Relaxed structures from a DFT study of these cases:
- MoF6 adsorbed on a full inhibitor layer of acetylacetone (enol) (bound by Hacac → C5H7O2* + ½ H2; 2.7 per nm²) on bare W(110)
- the reaction MoF6 → MoF5* + F* at a full inhibitor layer of acetylacetone (enol) (bound by Hacac → C5H7O2* + ½ H2; 2.7 per nm²) on bare W(110)
- the reaction MoF6 → MoF6* (between the inhibitors) at a full inhibitor layer of acetylacetone (enol) (bound by Hacac → C5H7O2* + ½ H2; 2.7 per nm²) on bare W(110)
- the reaction [C5H7O2]* + MoF6 → F* + [C5H7O2]MoF5* at a full inhibitor layer of acetylacetone (enol) (bound by Hacac → C5H7O2* + ½ H2; 2.7 per nm²) on bare W(110)
- MoF6 adsorbed on a full inhibitor layer of acetylacetone (enol) (bound by Hacac → C5H7O2* + ½ H2; 2.7 per nm²), less one molecule per cell, on bare W(110)
- the reaction MoF6 → MoF5* + F* at a full inhibitor layer of acetylacetone (enol) (bound by Hacac → C5H7O2* + ½ H2; 2.7 per nm²), less one molecule per cell, on bare W(110)

They can include metastable forms and reference structures, such as a clean host or a free molecule. Learned potentials proposed many of the starting structures, and made any amorphous part.

A slab (C15F6H21MoO6W84), relaxed in r2SCAN+rVV10 with the first 42 atoms held:
133
Lattice="12.9382 0 0 -5.9863 11.47 0 0 0 25" pbc="T T F"
W 3.862 0.273 6
W 11.586 0.819 6
W 6.373 1.365 6
W 1.159 1.912 6
W 8.883 2.458 6
W 3.669 3.004 6
W -1.545 3.55 6
W 6.179 4.096 6
W 0.965 4.643 6
W 8.69 5.189 6
W 3.476 5.735 6
W -1.738 6.281 6
W 5.986 6.827 6
W 0.772 7.374 6
W 8.497 7.92 6
W 3.283 8.466 6
W -1.931 9.012 6
W 5.793 9.558 6
W 0.579 10.104 6
W -4.635 10.651 6
W 3.09 11.197 6
W 0 0 8.235
W 7.724 0.546 8.235
W 2.51 1.092 8.235
W 10.235 1.639 8.235
W 5.021 2.185 8.235
W -0.193 2.731 8.235
W 7.531 3.277 8.235
W 2.317 3.823 8.235
W 10.042 4.37 8.235
W 4.828 4.916 8.235
W -0.386 5.462 8.235
W 7.338 6.008 8.235
W 2.124 6.554 8.235
W -3.09 7.101 8.235
W 4.635 7.647 8.235
W -0.579 8.193 8.235
W 7.145 8.739 8.235
W 1.931 9.285 8.235
W -3.283 9.832 8.235
W 4.441 10.378 8.235
W -0.772 10.924 8.235
W 3.833 0.282 10.449
W 8.687 5.196 10.434
W -1.933 8.99 10.442
W 3.096 11.187 10.45
W 11.597 0.827 10.451
W 6.378 1.344 10.476
W 1.154 1.899 10.501
W 8.876 2.46 10.454
W 3.676 3.012 10.471
W -1.53 3.527 10.512
W 6.185 4.063 10.459
W 0.978 4.659 10.5
W 3.461 5.735 10.494
W -1.755 6.254 10.468
W 5.975 6.803 10.474
W 0.766 7.392 10.466
W 8.499 7.923 10.498
W 3.26 8.425 10.496
W 5.775 9.553 10.452
W 0.594 10.122 10.461
W -4.65 10.627 10.516
W -0.647 8.166 12.537
W 4.43 10.318 12.534
W 2.547 1.072 12.6
W 7.567 3.311 12.562
W -0.39 5.49 12.613
W 7.357 6.002 12.588
W -0.841 10.851 12.6
W 7.802 0.547 12.717
W 10.179 1.593 12.667
W -0.127 2.791 12.74
W 2.398 3.802 12.707
W 9.973 4.368 12.708
W 4.924 4.845 12.683
W -3.133 7.096 12.693
W 4.632 7.573 12.735
W 7.019 8.711 12.694
W 1.919 9.36 12.725
W -3.204 9.811 12.706
W 5.031 2.071 12.765
W 1.972 6.609 12.824
W 6.898 11.406 12.825
O 11.964 1.494 14.132
O 7.066 1.959 14.086
O -0.788 4.171 14.192
O -3.603 11.196 14.228
O -3.584 8.476 14.297
O 1.41 10.762 14.335
F 2.005 8.191 14.359
C 5.282 0.467 14.684
C 10.664 1.582 14.735
C -2.119 4.228 14.725
Mo 3.445 5.562 14.714
C 7.982 8.512 14.681
C 0.032 10.678 14.659
C -4.926 11.169 14.745
C 5.779 1.857 14.769
C 10.144 2.934 14.762
F 2.547 3.736 14.848
F 5.396 4.996 14.772
F 1.454 5.979 14.834
F 4.419 7.411 14.813
C 7.402 9.842 14.83
H 4.332 0.359 15.201
H 9.188 2.977 15.279
H 7.915 6.473 15.346
H 0.068 8.654 15.433
H 6.505 9.822 15.441
H 4.647 11.047 15.477
H -1.842 6.139 15.649
H 1.241 1.628 15.683
C 7.631 7.469 15.706
C -0.293 9.647 15.707
C 10.345 0.584 15.796
C 0.981 0.6 15.946
C -2.198 5.139 15.912
H 6.56 7.46 15.903
H -1.372 9.604 15.856
H 9.265 0.569 15.951
C 5.778 2.522 16.108
H 6.263 3.493 16.062
H 9.708 5.217 16.253
H -0.012 0.594 16.387
H 4.75 2.686 16.44
F 3.527 5.603 16.644
H 8.171 7.657 16.643
H 1.69 0.246 16.703
H -1.584 4.755 16.735
H 0.186 9.917 16.657
H 10.831 0.812 16.752
H 6.286 1.892 16.847

A slab (C15F6H21MoO6W84, net moment 1.1 μB), relaxed in r2SCAN+rVV10 with the first 42 atoms held:
133
Lattice="12.9382 0 0 -5.9863 11.47 0 0 0 25" pbc="T T F"
W 3.862 0.273 6
W 11.586 0.819 6
W 6.373 1.365 6
W 1.159 1.912 6
W 8.883 2.458 6
W 3.669 3.004 6
W -1.545 3.55 6
W 6.179 4.096 6
W 0.965 4.643 6
W 8.69 5.189 6
W 3.476 5.735 6
W -1.738 6.281 6
W 5.986 6.827 6
W 0.772 7.374 6
W 8.497 7.92 6
W 3.283 8.466 6
W -1.931 9.012 6
W 5.793 9.558 6
W 0.579 10.104 6
W -4.635 10.651 6
W 3.09 11.197 6
W 0 0 8.235
W 7.724 0.546 8.235
W 2.51 1.092 8.235
W 10.235 1.639 8.235
W 5.021 2.185 8.235
W -0.193 2.731 8.235
W 7.531 3.277 8.235
W 2.317 3.823 8.235
W 10.042 4.37 8.235
W 4.828 4.916 8.235
W -0.386 5.462 8.235
W 7.338 6.008 8.235
W 2.124 6.554 8.235
W -3.09 7.101 8.235
W 4.635 7.647 8.235
W -0.579 8.193 8.235
W 7.145 8.739 8.235
W 1.931 9.285 8.235
W -3.283 9.832 8.235
W 4.441 10.378 8.235
W -0.772 10.924 8.235
W 3.834 0.283 10.449
W 8.688 5.196 10.436
W -1.932 8.99 10.443
W 3.096 11.186 10.45
W 11.596 0.828 10.451
W 6.378 1.345 10.476
W 1.154 1.898 10.5
W 8.874 2.461 10.455
W 3.675 3.013 10.471
W -1.531 3.527 10.512
W 6.181 4.064 10.464
W 0.975 4.657 10.495
W 3.463 5.736 10.495
W -1.754 6.254 10.467
W 5.977 6.804 10.473
W 0.769 7.392 10.468
W 8.5 7.922 10.498
W 3.263 8.426 10.495
W 5.775 9.553 10.453
W 0.594 10.122 10.459
W -4.649 10.627 10.515
W -0.643 8.168 12.538
W 4.431 10.314 12.533
W 2.545 1.078 12.601
W 7.568 3.311 12.562
W -0.383 5.491 12.614
W 7.355 6.003 12.589
W -0.84 10.853 12.599
W 7.801 0.544 12.716
W 10.176 1.592 12.666
W -0.13 2.79 12.737
W 2.393 3.806 12.709
W 9.973 4.368 12.711
W 4.918 4.852 12.689
W -3.131 7.096 12.693
W 4.639 7.576 12.744
W 7.025 8.716 12.692
W 1.919 9.354 12.722
W -3.202 9.813 12.706
W 5.03 2.075 12.767
W 1.983 6.597 12.804
W 6.9 11.409 12.823
O 11.964 1.493 14.13
O 7.065 1.958 14.086
O -0.8 4.169 14.184
O -3.598 11.199 14.229
O -3.583 8.478 14.295
O 1.412 10.758 14.335
F 2.06 8.191 14.354
C 5.284 0.465 14.686
C 10.664 1.578 14.734
C -2.127 4.224 14.728
C 7.983 8.515 14.682
C 0.035 10.676 14.659
C -4.922 11.173 14.743
C 5.78 1.855 14.77
C 10.141 2.929 14.765
F 2.521 3.74 14.839
F 5.402 4.989 14.767
Mo 3.444 5.575 14.764
F 1.43 5.997 14.813
F 4.457 7.429 14.82
C 7.405 9.847 14.828
H 4.333 0.355 15.202
H 9.184 2.968 15.283
H 7.917 6.477 15.347
H 0.078 8.648 15.418
H 6.508 9.828 15.44
H 4.646 11.039 15.467
H 1.244 1.634 15.679
H -1.847 6.135 15.651
C 7.633 7.474 15.707
C -0.288 9.638 15.699
C 10.345 0.575 15.791
H -1.368 9.587 15.847
C 0.984 0.606 15.943
H 9.265 0.559 15.946
C -2.201 5.135 15.915
H 6.562 7.464 15.906
C 5.777 2.52 16.11
H 6.261 3.492 16.063
H 9.706 5.212 16.26
H -0.01 0.6 16.382
H 4.75 2.683 16.441
H 8.174 7.662 16.643
H 1.692 0.253 16.701
H 10.831 0.799 16.747
H -1.583 4.751 16.735
F 3.5 5.593 16.692
H 0.189 9.902 16.651
H 6.286 1.891 16.849
